Relaxed crystal structures

InV3O9 (C2/c), relaxed in r2SCAN+rVV10:
{"group": "C2/c", "cell": {"a": 14.258, "b": 7.173, "c": 10.199, "beta": 125.82}, "sites": [["In", "4c", 0.25, 0.25, 0], ["V", "4e", 0, 0.4683, 0.25], ["V", "8f", 0.1169, 0.1025, 0.1795], ["O", "4a", 0, 0, 0], ["O", "8f", 0.0723, 0.3253, 0.196], ["O", "8f", 0.095, 0.4002, 0.9066], ["O", "8f", 0.1516, 0.027, 0.836], ["O", "8f", 0.2299, 0.1244, 0.1732]]}

InNb3O9 (C2/c), relaxed in r2SCAN+rVV10:
{"group": "C2/c", "cell": {"a": 15.002, "b": 7.334, "c": 10.194, "beta": 126.78}, "sites": [["In", "4c", 0.25, 0.25, 0], ["Nb", "4e", 0, 0.5086, 0.25], ["Nb", "8f", 0.1269, 0.123, 0.1817], ["O", "4a", 0, 0, 0], ["O", "8f", 0.0828, 0.3531, 0.2143], ["O", "8f", 0.091, 0.3475, 0.927], ["O", "8f", 0.1672, 0.0095, 0.8561], ["O", "8f", 0.2516, 0.1356, 0.1924]]}
